Relaxed surfaces of Ge13Se3 (Pmma)

Miller indices refer to the conventional cell with roughly a = 4.1 Å, b = 7.9 Å, c = 26.0 Å. A slab's termination, or an adsorbate's site, needn't be the most stable one. Unless it was free, the lattice is the bulk crystal's, which may come from another functional.

A (001) slab (26 Ge and 6 Se atoms), relaxed in r2SCAN:
32
Lattice="4.0578 0 0 0 7.8856 0 0 0 38.4764" pbc="T T F"
Ge 2.406 7.498 7.132
Se 1.824 1.636 8.42
Se 0.588 6.198 8.401
Ge 0.977 0.069 9.983
Ge 3 0.024 11.387
Se 3.033 3.966 11.353
Ge 2.996 2.063 12.822
Ge 3.098 5.869 12.824
Ge 0.975 2.022 14.223
Ge 1.06 5.911 14.223
Ge 1.014 0.024 15.632
Ge 1.013 3.967 15.694
Ge 3.043 0.024 17.042
Ge 3.042 3.967 17.091
Ge 3.045 1.981 18.507
Ge 3.042 5.953 18.507
Ge 1.013 1.981 19.909
Ge 1.016 5.953 19.909
Ge 1.016 3.967 21.326
Ge 1.015 0.024 21.374
Ge 3.045 3.967 22.723
Ge 3.043 0.024 22.784
Ge 3.082 2.022 24.194
Ge 2.998 5.911 24.193
Ge 1.062 2.063 25.594
Ge 0.96 5.869 25.593
Ge 1.057 0.024 27.029
Se 1.024 3.966 27.063
Ge 3.081 0.069 28.433
Se 2.234 1.636 29.996
Se 3.47 6.198 30.015
Ge 1.652 7.498 31.284
